Relaxed point defects in KBa3ZnTa3N8 (P21/c)

Each is one defect in a periodic cell, named by the atoms that it adds and removes. Nearby atoms may have rearranged, and its site needn't be the most stable one. Unless it was free, the lattice is the bulk crystal's, which may come from another functional.

Zn in place of one N atom (Ba24K8N63Ta24Zn9, charge -3), loosely relaxed in r2SCAN:
128
Lattice="11.8592 0 0.001 0 11.9212 0 -0.2414 0 16.3683" pbc="T T T"
N 3.346 3.759 0.006
N 2.628 8.198 0.114
N 9.36 3.942 0.292
N 11.514 8.52 0.307
N 5.539 8.554 0.577
Ba 10.276 10.935 0.576
Ba 4.275 10.912 0.804
Ta 7.342 8.81 1.036
N 1.275 10.899 0.963
Zn 1.629 3.594 1.062
Ba 4.49 6.063 1.078
Zn 7.598 3.531 1.19
Ta 1.249 8.891 1.232
N 7.554 10.78 1.191
Ba 10.282 6.375 1.326
N 1.682 1.855 2.05
N 7.649 1.773 2.143
N 0.719 4.998 2.059
N 6.656 4.921 2.256
Ba 4.646 2.69 2.457
Ta 1.122 0.118 2.576
Ba 10.614 2.962 2.598
N 7.826 7.86 2.708
Ta 7.33 0.021 2.771
N 11.044 0.204 2.92
N 1.071 7.891 2.97
N 5.436 11.873 3.155
K 4.03 8.702 3.266
Ta 1.454 6.062 3.437
Ta 7.529 6.085 3.459
K 10.174 9.031 3.605
N 3.404 5.744 3.688
N 9.302 5.332 3.877
N 8.364 11.394 4.361
Zn 2.338 11.054 4.502
Ta 10.188 0.112 4.702
K 7.487 3.006 4.658
K 1.728 2.825 4.788
Ta 4.592 0.187 4.919
N 0.462 5.762 5.129
N 6.437 6.257 5.072
N 4.518 2.133 5.179
Ta 4.49 6.15 5.313
N 10.005 1.916 5.431
Ta 10.378 5.883 5.444
Ba 6.928 9.026 5.613
Ba 0.879 8.569 5.835
N 9.989 7.629 6.042
N 4.081 7.869 5.961
N 10.814 10.821 6.019
Zn 3.626 9.853 6.344
N 5.28 11.095 6.398
N 4.286 4.938 6.841
Ba 7.581 0.396 6.98
Ta 4.555 2.951 6.982
N 10.001 4.792 7.017
Ta 10.366 2.839 7.149
Zn 9.936 9.407 7.067
Ba 1.082 0.062 7.209
Ba 7.289 5.147 7.513
Ba 1.585 4.942 7.582
N 0.305 2.677 7.657
N 6.268 2.744 7.748
N 8.186 9.81 7.932
N 2.494 9.64 8.135
N 3.27 2.324 8.239
N 9.324 2.079 8.566
N 11.339 9.208 8.639
Ba 4.205 7.325 8.684
Ba 10.181 6.826 8.872
Ba 4.42 11.627 9.059
Zn 1.571 2.389 9.264
Zn 7.528 2.478 9.356
Ta 1.2 9.013 9.396
N 7.479 7.085 9.45
Ta 7.297 9.085 9.498
N 5.469 9.361 9.525
Ba 10.11 11.485 9.51
N 1.486 7.043 9.552
N 0.728 0.853 10.174
N 6.698 0.928 10.333
N 1.592 4.081 10.387
N 7.404 4.203 10.385
Ba 4.634 3.071 10.579
Ba 10.619 2.924 10.817
Ta 1.177 5.79 11.036
Ta 7.03 5.947 10.971
N 8.045 9.993 11.09
N 11.073 5.709 11.234
N 1.262 9.869 11.207
N 5.082 6.044 11.263
Ta 1.474 11.775 11.589
K 3.823 8.827 11.726
Ta 7.5 11.778 11.666
K 10.373 8.852 11.785
N 3.349 0.355 11.948
N 9.224 0.696 12.108
N 8.122 6.479 12.539
N 2.2 6.134 12.701
K 7.353 2.928 12.831
Ta 9.96 5.824 12.849
Ta 4.121 5.75 12.95
K 1.698 3.003 12.956
N 0.421 0.189 13.221
N 4.386 3.858 13.342
N 6.333 11.64 13.259
Ta 10.354 0.09 13.608
N 9.772 4.028 13.557
Ta 4.392 11.769 13.563
Ba 6.88 8.892 13.67
N 10.823 7.005 14.031
Ba 1.018 9.344 14.153
N 3.882 10.08 14.231
N 10.07 10.237 14.177
N 4.831 6.839 14.335
N 4.206 1.078 15.09
Ba 7.295 5.615 15.13
Zn 9.95 8.406 15.106
N 10.023 1.191 15.192
Ta 4.409 3.066 15.167
Ta 10.221 3.183 15.285
Ba 1.121 5.927 15.286
Zn 4.052 8.378 15.331
Ba 7.246 0.914 15.706
Ba 1.403 1.129 15.668
N 0.167 3.466 15.718
N 6.112 3.317 15.925
N 8.189 8.134 15.976

Zn in place of one N atom (Ba24K8N63Ta24Zn9, charge +2, atomic moments summing to 0.5 μB), loosely relaxed in r2SCAN:
128
Lattice="11.8592 0 0.001 0 11.9212 0 -0.2414 0 16.3683" pbc="T T T"
N 9.192 3.896 0.181
Zn 0.136 3.924 0.397
N 11.439 8.712 0.42
N 5.526 8.551 0.555
Ba 4.312 10.899 0.635
Ba 10.343 11.113 0.707
Ta 7.33 8.801 1.03
Ba 4.606 6.057 1.056
Zn 7.519 3.525 1.191
Ba 10.146 6.497 1.231
Ta 1.275 8.886 1.209
N 7.575 10.789 1.168
N 1.561 10.858 1.366
Zn 2.104 3.481 1.577
N 0.768 4.977 1.877
N 7.629 1.731 2.211
N 6.697 4.878 2.347
N 2.152 1.749 2.378
Ba 4.891 2.674 2.543
N 7.797 7.848 2.697
Ba 10.278 2.949 2.827
Ta 7.277 11.87 2.773
Ta 1.407 0.104 2.937
N 1.259 7.942 2.973
N 5.349 11.773 3.145
N 11.324 0.335 3.176
Ta 1.514 6.062 3.33
K 3.994 8.907 3.38
Ta 7.537 6.096 3.51
N 3.418 5.694 3.617
K 10.188 9.002 3.594
N 9.335 5.404 3.907
N 8.395 11.288 4.289
N 2.398 11.41 4.525
Ta 4.279 0.089 4.793
Ta 10.163 0.111 4.76
K 7.372 3.035 4.784
K 1.722 2.93 4.882
N 0.56 5.749 4.996
N 6.413 6.267 5.112
N 4.451 1.989 5.2
Ta 4.458 6.115 5.298
N 9.831 1.903 5.449
Ta 10.493 5.925 5.423
Ba 6.995 8.997 5.589
Ba 1.134 8.736 5.759
N 10.208 7.679 6.02
N 3.972 7.799 5.97
N 10.997 10.898 6.001
N 5.063 11.025 6.187
N 4.204 4.868 6.784
Ba 7.441 0.38 6.981
Ta 4.502 2.894 6.972
N 10.156 4.816 6.995
Zn 10.108 9.44 7.017
Ta 10.348 2.827 7.127
Zn 4.148 9.511 7.063
Ba 1.334 0.111 7.156
Ba 7.376 5.098 7.501
N 0.293 2.572 7.589
Ba 1.491 4.926 7.568
N 6.222 2.727 7.722
N 8.347 9.793 7.881
N 3.254 2.222 8.243
N 2.498 9.68 8.19
N 9.26 2.127 8.528
N 11.37 9.248 8.63
N 5.44 9.281 8.661
Ba 4.189 6.993 8.779
Ba 10.191 6.884 8.858
Ta 7.209 9.086 9.248
Zn 1.527 2.382 9.265
Zn 7.493 2.505 9.35
Ba 4.4 11.716 9.273
N 7.44 7.11 9.373
Ta 1.198 9.012 9.413
Ba 10.17 11.563 9.42
N 1.444 7.028 9.506
N 0.714 0.848 10.187
N 1.569 4.094 10.328
N 7.438 4.257 10.348
N 6.607 1.042 10.37
Ba 4.622 3.163 10.534
Ba 10.526 2.983 10.813
Ta 7.098 6.005 10.941
Ta 1.162 5.8 11.004
N 7.548 9.999 10.983
N 1.212 9.855 11.229
N 11.069 5.744 11.272
N 5.16 6.092 11.276
K 3.858 8.881 11.634
Ta 1.442 11.754 11.597
Ta 7.419 11.822 11.633
K 10.064 8.946 11.714
N 3.348 0.275 11.874
N 9.256 0.542 12.004
N 8.191 6.593 12.5
N 2.244 6.181 12.618
K 1.765 2.899 12.822
K 7.242 2.916 12.756
Ta 4.138 5.759 12.92
Ta 9.982 5.896 12.889
N 0.447 0.169 13.287
N 6.322 11.778 13.277
N 4.386 3.866 13.355
N 9.658 4.049 13.504
Ta 4.371 11.794 13.522
Ta 10.353 0.073 13.574
Ba 6.851 8.978 13.693
Ba 0.929 9.274 13.976
N 10.845 7.046 14.118
N 3.98 10.076 14.185
N 10.022 10.259 14.201
N 4.774 6.8 14.364
N 4.045 1.099 15.043
Ba 7.208 5.634 15.028
N 9.997 1.234 15.133
Zn 9.931 8.491 15.147
Ta 4.291 3.061 15.17
Ta 10.013 3.197 15.186
Ba 1.348 6.033 15.152
Zn 4.036 8.376 15.277
Ba 7.198 0.937 15.692
Ba 1.355 1.068 15.838
N 8.164 8.077 15.99
N 5.919 3.331 16.07
N 2.831 3.729 16.263
N 2.327 8.247 16.336

Zn in place of one N atom (Ba24K8N63Ta24Zn9, charge -2, atomic moments summing to 0.5 μB), loosely relaxed in r2SCAN:
128
Lattice="11.8592 0 0.001 0 11.9212 0 -0.2414 0 16.3683" pbc="T T T"
N 2.623 8.2 0.09
N 9.353 3.903 0.321
N 11.503 8.535 0.303
N 5.536 8.546 0.549
Ba 10.259 10.93 0.571
Ba 4.263 10.879 0.717
Ta 7.332 8.805 1.036
N 1.311 10.89 1.006
Zn 1.629 3.594 1.057
Ba 4.495 6.062 1.07
Zn 7.585 3.513 1.202
Ta 1.243 8.875 1.217
N 7.538 10.78 1.196
Ba 10.279 6.37 1.31
N 1.695 1.851 2.051
N 0.728 4.995 2.064
N 7.535 1.747 2.164
N 6.656 4.92 2.257
Ba 4.664 2.687 2.427
Ta 1.1 0.134 2.568
Ba 10.62 2.999 2.625
N 7.806 7.863 2.711
Ta 7.247 11.909 2.781
N 11.049 0.228 2.959
N 1.08 7.898 2.961
N 5.342 11.767 3.161
K 4.04 8.729 3.26
Ta 1.463 6.067 3.433
Ta 7.529 6.085 3.46
K 10.174 9.019 3.6
N 3.411 5.752 3.687
N 9.311 5.347 3.872
N 8.315 11.377 4.36
Zn 2.322 11.038 4.524
Ta 10.126 0.114 4.704
K 7.474 3.021 4.664
K 1.776 2.868 4.773
Ta 4.585 0.201 4.952
N 0.473 5.76 5.122
N 6.442 6.252 5.078
N 4.595 2.133 5.184
Ta 4.497 6.157 5.314
N 9.957 1.91 5.445
Ta 10.389 5.888 5.442
Ba 6.929 9.03 5.621
Ba 0.891 8.531 5.854
N 10.019 7.638 6.039
N 4.099 7.882 5.958
N 10.851 10.831 5.969
Zn 3.634 9.84 6.374
N 5.259 11.125 6.431
N 4.282 4.944 6.84
Ba 7.561 0.416 7.024
Ta 4.564 2.963 6.993
N 10.01 4.797 7.015
Zn 9.961 9.428 7.05
Ba 1.114 0.092 7.222
Ta 10.358 2.841 7.152
Ba 7.304 5.155 7.525
N 0.302 2.667 7.641
Ba 1.581 4.936 7.583
N 6.254 2.769 7.797
N 8.215 9.822 7.922
N 2.501 9.644 8.13
N 3.259 2.328 8.224
N 9.324 2.089 8.577
N 11.352 9.227 8.62
Ba 4.212 7.312 8.694
Ba 10.191 6.835 8.87
Ba 4.413 11.64 9.11
Zn 1.565 2.395 9.269
Zn 7.54 2.491 9.387
Ta 1.204 9.018 9.39
N 1.47 7.045 9.539
N 7.494 7.096 9.456
Ta 7.308 9.095 9.48
N 5.478 9.365 9.474
Ba 10.12 11.491 9.52
N 0.742 0.83 10.143
N 6.698 0.936 10.339
N 1.587 4.084 10.382
N 7.433 4.215 10.404
Ba 4.644 3.088 10.57
Ba 10.612 2.935 10.834
Ta 1.176 5.794 11.031
Ta 7.048 5.959 10.98
N 8.034 10.001 11.083
N 11.075 5.709 11.246
N 1.266 9.859 11.208
N 5.097 6.044 11.259
Ta 1.475 11.766 11.579
K 3.846 8.834 11.715
Ta 7.501 11.784 11.67
K 10.352 8.847 11.779
N 3.351 0.339 11.935
N 9.227 0.697 12.111
N 8.134 6.498 12.55
N 2.208 6.143 12.689
K 7.35 2.929 12.838
K 1.71 2.991 12.936
Ta 4.128 5.747 12.94
Ta 9.963 5.827 12.863
N 0.421 0.19 13.208
N 4.385 3.855 13.334
N 6.335 11.639 13.263
Ta 10.357 0.084 13.607
N 9.761 4.037 13.586
Ta 4.396 11.768 13.552
Ba 6.89 8.894 13.678
N 10.84 7.006 14.039
Ba 1.011 9.303 14.106
N 3.888 10.079 14.228
N 10.067 10.232 14.176
N 4.844 6.824 14.329
N 4.199 1.074 15.079
Ba 7.293 5.608 15.134
Zn 9.949 8.403 15.099
N 10.027 1.179 15.196
Ta 4.408 3.063 15.158
Ta 10.216 3.17 15.3
Ba 1.14 5.901 15.267
Zn 4.049 8.354 15.297
Ba 7.238 0.916 15.71
Ba 1.391 1.129 15.656
N 0.161 3.457 15.733
N 6.104 3.313 15.929
N 8.199 8.137 15.99
N 3.099 3.75 16.364

Zn in place of one K atom (Ba24K7N64Ta24Zn9, charge +1), loosely relaxed in r2SCAN:
128
Lattice="11.8592 0 0.001 0 11.9212 0 -0.2414 0 16.3683" pbc="T T T"
N 9.207 3.711 0.072
N 3.402 3.824 0.319
N 5.546 8.707 0.352
N 11.456 8.576 0.513
Ba 10.243 10.899 0.614
Ba 4.319 11.028 0.682
Ta 1.385 8.82 1.03
Zn 7.522 3.607 1.11
Ba 10.474 6.121 1.077
Zn 1.657 3.495 1.213
Ba 4.313 6.362 1.164
Ta 7.22 8.9 1.199
N 1.578 10.806 1.174
N 7.526 10.872 1.355
N 6.703 5.153 1.983
N 1.583 1.742 2.18
N 7.543 1.895 2.181
N 0.781 4.934 2.263
Ba 10.649 2.808 2.416
Ba 4.732 3.01 2.659
N 1.828 7.906 2.733
Ta 1.244 11.917 2.761
Ta 7.203 0.171 2.862
N 7.213 8.066 3.016
N 5.249 0.167 3.087
N 11.166 11.814 3.121
Ta 7.472 6.166 3.381
K 9.904 9.009 3.412
Ta 1.629 6.114 3.46
K 4.283 8.983 3.543
N 9.386 5.729 3.654
N 3.44 5.431 3.854
N 2.332 11.415 4.35
N 8.27 11.752 4.512
K 1.561 3.023 4.638
Ta 4.166 0.127 4.721
Ta 10.192 0.199 4.807
K 7.785 3.027 4.765
N 6.511 5.827 5.069
N 0.516 6.27 5.081
N 10.495 2.081 5.225
Ta 10.42 6.147 5.302
N 4.07 1.964 5.357
Ta 4.573 5.932 5.396
Ba 1.045 9.026 5.522
Ba 7.031 8.74 5.78
N 4.251 7.676 6.012
N 9.952 7.833 5.99
N 4.989 10.912 5.988
N 10.909 11.051 6.202
N 10.177 4.911 6.81
Ba 1.426 0.378 6.999
Ta 10.518 2.959 7.016
N 4.209 4.813 6.972
Zn 4.143 9.431 6.978
Ba 7.182 0.158 7.114
Ta 4.455 2.837 7.087
Zn 10.098 9.495 7.101
Ba 1.478 5.189 7.387
Ba 7.467 4.945 7.554
N 6.241 2.65 7.671
N 0.394 2.849 7.76
N 2.385 9.691 7.875
N 8.418 9.698 8.179
N 9.297 2.235 8.282
N 3.358 2.091 8.473
N 5.435 9.255 8.607
Ba 4.298 6.874 8.838
Ba 10.149 6.935 8.841
N 11.391 9.24 8.778
Zn 7.623 2.384 9.274
Ta 1.324 9.02 9.3
Ba 10.233 11.682 9.263
Zn 1.619 2.497 9.352
Ta 7.127 9.028 9.402
Ba 4.16 11.493 9.409
N 1.561 6.993 9.491
N 7.365 7.042 9.505
N 6.68 0.816 10.083
N 0.639 0.966 10.263
N 7.554 4.113 10.375
Ba 4.935 2.98 10.522
Ba 10.654 3.008 10.822
N 1.729 3.986 10.794
N 1.852 10.088 10.915
Ta 7.13 5.834 11.033
Ta 1.237 5.865 11.05
N 7.152 9.861 11.22
N 5.18 5.724 11.32
N 11.162 5.95 11.306
K 9.787 8.875 11.649
Ta 7.34 11.77 11.565
Ta 1.442 11.87 11.617
K 4.203 8.83 11.735
N 9.218 0.351 11.884
N 3.098 0.942 12.189
Zn 2.494 2.897 12.262
N 2.26 6.586 12.536
N 8.179 6.335 12.631
Ta 4.022 5.789 12.908
Ta 10.055 5.799 12.948
K 7.56 2.978 12.979
N 6.256 0.236 13.173
N 0.293 11.643 13.187
N 10.138 3.931 13.432
N 3.629 3.939 13.54
Ta 10.227 11.774 13.516
Ta 4.35 0.116 13.598
Ba 0.945 8.934 13.73
Ba 6.901 9.18 13.984
N 4.017 10.255 14.095
N 4.824 6.87 14.212
N 9.741 10.074 14.17
N 10.801 6.854 14.321
N 10.024 1.073 15.042
Ba 1.31 5.486 15.056
Zn 4.002 8.472 15.141
N 4.118 1.136 15.231
Ta 10.251 3.053 15.208
Ta 4.246 3.129 15.291
Ba 7.168 5.826 15.296
Zn 9.95 8.365 15.262
Ba 1.263 0.982 15.591
N 6.039 3.433 15.731
Ba 7.255 1.065 15.773
N 0.067 3.301 16.03
N 2.249 8.119 16
N 8.273 8.207 16.358

Zn in place of one Ta atom (Ba24K8N64Ta23Zn9, charge -3), loosely relaxed in r2SCAN:
128
Lattice="11.8592 0 0.001 0 11.9212 0 -0.2414 0 16.3683" pbc="T T T"
N 3.369 3.696 0.139
N 9.356 3.732 0.211
N 11.383 8.677 0.548
Ba 4.265 10.95 0.617
Ba 10.265 11.011 0.631
N 5.466 8.702 0.661
Ba 10.502 6.151 0.945
Ba 4.516 6.225 1.027
Zn 7.613 3.499 1.129
Zn 1.624 3.593 1.092
Ta 7.267 8.848 1.159
Ta 1.289 8.871 1.172
N 7.572 10.822 1.301
N 1.536 10.859 1.28
N 6.785 5.018 2.104
N 1.567 1.843 2.175
N 7.638 1.795 2.237
N 0.828 5.03 2.171
Ba 4.746 2.942 2.438
Ba 10.619 2.932 2.574
Ta 1.225 0.11 2.815
Ta 7.203 0.067 2.825
N 7.543 7.986 2.936
N 5.238 0.093 3.029
N 1.521 8.03 2.968
N 11.134 0.068 3.095
Ta 7.589 6.105 3.422
K 10.135 8.941 3.405
K 4.166 8.967 3.436
Ta 1.627 6.145 3.462
N 9.465 5.541 3.736
N 3.499 5.593 3.779
N 2.318 11.59 4.417
N 8.229 11.482 4.46
Ta 4.204 0.205 4.698
K 7.502 3.018 4.734
K 1.699 3.058 4.68
Ta 10.096 0.155 4.759
N 0.598 6.009 5.14
N 6.535 5.985 5.088
N 4.283 2.081 5.222
N 10.094 2.034 5.262
Ta 10.498 6.031 5.363
Ta 4.582 6.052 5.376
Ba 7.042 8.863 5.63
Ba 1.095 8.877 5.69
N 4.24 7.8 5.987
N 10.109 7.772 5.96
N 4.996 11.017 6
N 10.937 11.017 6.078
N 4.247 4.894 6.931
N 10.153 4.87 6.909
Ta 4.451 2.902 7.031
Ta 10.358 2.881 7.042
Zn 10.089 9.497 7.02
Ba 1.396 0.259 7.068
Ba 7.262 0.254 7.074
Zn 4.183 9.557 7.05
Ba 1.499 4.942 7.591
Ba 7.41 4.964 7.578
N 0.238 2.619 7.694
N 6.179 2.631 7.718
N 2.447 9.745 8.023
N 8.371 9.774 7.97
N 3.194 2.214 8.283
N 9.149 2.219 8.36
N 11.348 9.271 8.648
N 5.443 9.392 8.676
Ba 10.172 6.933 8.824
Ba 4.261 7.028 8.849
Ta 1.231 9.036 9.328
Ta 7.193 9.076 9.305
Ba 10.22 11.674 9.319
Zn 1.494 2.409 9.351
Zn 7.4 2.451 9.379
N 1.467 7.068 9.422
N 7.413 7.1 9.359
Ba 4.337 11.777 9.421
N 0.715 0.831 10.238
N 6.699 0.851 10.281
N 1.526 4.123 10.377
N 7.496 4.19 10.38
Ba 10.44 3.089 10.755
Ba 4.46 3.43 10.79
Ta 1.145 5.891 11.01
Ta 7.103 5.964 10.974
N 7.542 9.862 11.092
N 1.375 9.816 11.151
N 11.028 5.924 11.309
N 5.231 6.023 11.255
Ta 1.473 11.697 11.618
Ta 7.47 11.719 11.64
K 10.025 8.879 11.672
K 3.822 8.527 11.847
N 3.334 0.32 11.927
N 9.32 0.436 11.953
N 2.175 6.365 12.528
N 8.168 6.5 12.598
K 1.595 2.892 12.845
K 7.274 2.91 12.845
Ta 9.984 5.833 12.971
Zn 4.222 5.76 13.075
N 6.375 11.786 13.274
N 0.456 11.882 13.294
N 4.176 3.76 13.429
N 9.864 3.938 13.435
Ta 4.414 11.783 13.532
Ta 10.372 11.863 13.56
Ba 6.788 8.867 13.787
Ba 0.894 8.948 13.883
N 4.004 10.07 14.18
N 9.981 10.131 14.18
N 10.781 6.854 14.365
N 4.871 6.75 14.648
Ba 1.628 5.66 15.004
N 4.103 1.006 15.086
N 10.074 1.115 15.101
Ba 7.134 5.607 15.114
Ta 4.358 3.001 15.182
Ta 10.26 3.106 15.197
Zn 3.997 8.361 15.232
Zn 9.883 8.413 15.23
Ba 7.282 0.906 15.704
Ba 1.352 1.036 15.733
N 0.171 3.408 15.772
N 6.116 3.202 15.898
N 8.127 8.136 16.133
N 2.227 8.209 16.212

Zn in place of one Ta atom (Ba24K8N64Ta23Zn9, charge -2, atomic moments summing to 0.7 μB), loosely relaxed in r2SCAN:
128
Lattice="11.8592 0 0.001 0 11.9212 0 -0.2414 0 16.3683" pbc="T T T"
N 3.373 3.701 0.16
N 9.331 3.739 0.207
N 5.486 8.611 0.512
N 11.39 8.695 0.539
Ba 4.3 10.922 0.6
Ba 10.259 11.018 0.646
Ba 10.524 6.16 0.963
Zn 7.601 3.477 1.148
Zn 1.622 3.593 1.111
Ba 4.474 6.196 1.136
Ta 7.262 8.807 1.105
Ta 1.292 8.88 1.173
N 7.531 10.784 1.26
N 1.572 10.858 1.292
N 6.751 4.972 2.136
N 1.588 1.843 2.188
N 7.624 1.751 2.22
N 0.83 5.024 2.197
Ba 4.743 2.88 2.441
Ba 10.621 2.937 2.587
Ta 7.196 0.023 2.808
Ta 1.247 0.11 2.829
N 7.49 7.961 2.89
N 5.236 0.037 3.046
N 1.513 8.029 2.964
N 11.154 0.08 3.094
Ta 7.575 6.091 3.42
K 10.102 8.928 3.401
Ta 1.608 6.151 3.489
K 4.13 9.004 3.474
N 9.456 5.549 3.725
N 3.488 5.612 3.793
N 8.245 11.436 4.423
N 2.325 11.597 4.444
Ta 10.097 0.142 4.747
Ta 4.214 0.201 4.723
K 7.489 3.016 4.712
K 1.722 3.064 4.691
N 6.535 6.002 5.094
N 4.318 2.086 5.214
N 0.58 6.022 5.161
N 10.058 2.013 5.282
Ta 10.478 6.033 5.363
Ta 4.582 6.062 5.386
Ba 7.04 8.866 5.629
Ba 1.071 8.884 5.7
N 4.244 7.809 6
N 10.076 7.771 5.957
N 5.001 11.037 6.048
N 10.937 11.01 6.07
N 4.254 4.899 6.935
N 10.129 4.865 6.901
Ba 7.301 0.279 7.047
Ta 4.465 2.909 7.027
Ta 10.353 2.882 7.049
Zn 10.071 9.497 7.012
Ba 1.391 0.269 7.072
Zn 4.189 9.558 7.071
Ba 1.493 4.95 7.594
Ba 7.398 4.98 7.582
N 0.237 2.631 7.702
N 6.183 2.637 7.731
N 2.449 9.751 8.036
N 8.358 9.792 7.964
N 3.201 2.234 8.279
N 9.16 2.22 8.382
N 11.345 9.27 8.616
N 5.435 9.379 8.71
Ba 10.191 6.919 8.819
Ba 4.255 7.023 8.841
Ta 1.215 9.04 9.321
Ta 7.198 9.084 9.308
Ba 10.224 11.666 9.328
Zn 1.517 2.425 9.356
Zn 7.418 2.458 9.382
N 1.457 7.072 9.419
N 7.445 7.112 9.377
Ba 4.353 11.795 9.378
N 0.709 0.874 10.267
N 6.68 0.889 10.306
N 1.568 4.143 10.396
N 7.473 4.199 10.388
Ba 10.482 3.087 10.753
Ba 4.519 3.394 10.773
Ta 1.163 5.91 11.012
Ta 7.107 5.973 10.979
N 1.311 9.832 11.141
N 7.556 9.887 11.092
N 5.227 6.042 11.237
N 11.051 5.928 11.323
K 10.051 8.891 11.644
Ta 1.463 11.704 11.62
Ta 7.476 11.744 11.64
K 3.831 8.65 11.741
N 3.349 0.275 11.916
N 9.322 0.469 11.961
N 2.199 6.447 12.524
N 8.16 6.493 12.62
K 1.617 2.859 12.836
K 7.326 2.91 12.839
Zn 4.17 5.801 12.934
Ta 9.989 5.839 12.975
N 6.384 11.778 13.279
N 0.456 11.884 13.302
N 4.155 3.859 13.471
N 9.874 3.948 13.452
Ta 4.422 11.758 13.525
Ta 10.369 11.866 13.561
Ba 6.879 8.932 13.766
Ba 0.901 8.944 13.864
N 4.063 10.018 14.157
N 9.952 10.132 14.167
N 10.801 6.85 14.367
N 4.746 6.64 14.651
Ba 1.608 5.629 15.003
N 4.081 1.014 15.05
N 10.076 1.115 15.106
Ba 7.153 5.572 15.149
Ta 4.348 3.016 15.194
Ta 10.257 3.104 15.21
Zn 3.959 8.325 15.238
Zn 9.909 8.418 15.225
Ba 7.287 0.916 15.701
Ba 1.342 1.036 15.745
N 0.161 3.416 15.803
N 6.103 3.201 15.909
N 8.158 8.095 16.117
N 2.222 8.188 16.214

Ta in place of one N atom (Ba24K8N63Ta25Zn8, charge +2), loosely relaxed in r2SCAN:
128
Lattice="11.8592 0 0.001 0 11.9212 0 -0.2414 0 16.3683" pbc="T T T"
N 11.662 8.762 0.233
N 9.396 4.091 0.262
N 5.638 8.608 0.465
Ba 4.397 10.963 0.609
Ba 10.296 10.957 0.655
Zn 1.539 3.537 1.107
Ba 4.653 6.164 1.06
Ta 1.426 8.928 1.115
Zn 7.582 3.603 1.189
Ta 7.338 8.918 1.191
N 1.683 10.902 1.328
N 7.552 10.894 1.297
N 0.536 5.188 1.593
Ba 10.284 7.073 1.82
N 1.594 1.922 2.226
N 7.642 1.86 2.182
N 6.698 4.99 2.281
Ba 4.647 2.882 2.472
Ba 10.529 2.96 2.681
Ta 7.224 0.135 2.831
Ta 1.274 0.161 2.842
N 1.264 7.948 2.869
N 7.623 7.977 2.925
N 5.271 0.032 3.092
N 11.189 0.052 3.147
Ta 1.471 6.043 3.149
K 3.993 9.001 3.37
N 3.366 5.629 3.524
Ta 7.441 6.138 3.575
N 9.238 5.484 4.015
K 9.81 9.29 3.979
N 2.332 11.644 4.453
N 8.258 11.597 4.46
K 7.467 3.023 4.74
Ta 4.229 0.194 4.758
Ta 10.135 0.222 4.807
K 1.688 2.981 4.833
N 0.506 5.699 4.796
N 4.389 2.078 5.187
N 6.304 6.179 5.163
N 10.146 2.095 5.277
Ta 4.343 6.072 5.252
Ta 10.508 5.938 5.441
Ba 1.107 8.752 5.62
Ba 6.79 8.978 5.713
N 3.881 7.783 5.871
N 10.361 7.698 6.095
N 4.923 11.044 6.165
N 10.84 11.029 6.168
N 4.037 4.866 6.765
Ta 4.45 2.921 6.985
N 10.244 4.843 7.032
Zn 4.043 9.461 7.008
Ba 1.377 0.173 7.083
Ba 7.354 0.35 7.069
Ta 10.388 2.855 7.089
Zn 10.123 9.428 7.15
Ba 7.422 5.079 7.52
Ba 1.423 4.916 7.597
N 0.254 2.563 7.759
N 6.164 2.796 7.751
N 8.313 9.749 7.935
N 2.379 9.655 8.024
N 3.241 2.171 8.259
N 9.155 2.167 8.359
N 5.429 9.108 8.525
Ba 4.147 6.87 8.775
N 11.302 9.243 8.835
Ba 10.279 6.816 8.912
Zn 1.551 2.355 9.334
Zn 7.468 2.491 9.339
Ta 7.162 9.006 9.264
Ba 4.378 11.606 9.259
Ba 10.288 11.663 9.296
Ta 1.228 8.989 9.387
N 1.386 6.996 9.503
N 7.584 7.074 9.485
N 0.768 0.812 10.265
N 6.659 0.947 10.279
N 1.636 4.104 10.373
N 7.548 4.202 10.357
Ba 4.585 3.067 10.554
Ba 10.495 2.933 10.749
Ta 7.201 5.915 11.008
Ta 1.224 5.809 11.057
N 1.619 9.804 11.149
N 7.244 9.884 11.053
N 5.25 5.981 11.232
N 11.184 5.764 11.587
K 9.864 8.762 11.553
K 4.206 8.88 11.611
Ta 1.592 11.687 11.603
Ta 7.441 11.743 11.585
N 9.354 0.248 11.888
N 3.448 0.398 11.895
N 2.363 6.353 12.574
N 8.278 6.356 12.661
K 1.693 2.833 12.818
K 7.059 2.917 12.808
Ta 4.223 5.774 12.884
Ta 9.995 5.534 13.116
N 9.565 3.617 13.254
N 0.535 11.729 13.269
N 6.439 11.871 13.283
N 4.247 3.886 13.37
Ta 10.434 11.665 13.479
Ta 4.484 11.847 13.516
Ba 1.114 9.069 13.851
Ba 7.004 9.084 13.87
N 10.054 9.894 14.01
N 4.109 10.11 14.141
N 4.878 6.802 14.332
N 10.562 6.352 14.838
Ta 10.132 2.872 14.917
N 10.203 0.896 15.069
N 4.165 1.113 15.059
Ta 4.339 3.085 15.182
Ba 1.745 5.854 15.163
Zn 10.046 8.3 15.214
Zn 4.162 8.419 15.215
Ba 7.324 5.783 15.279
Ba 1.337 0.994 15.705
Ba 7.253 1.023 15.733
N 6.012 3.41 16.008
N 2.916 3.7 16.328
Ta 10.823 4.909 16.267
N 2.489 8.226 16.293
N 8.375 8.291 16.304
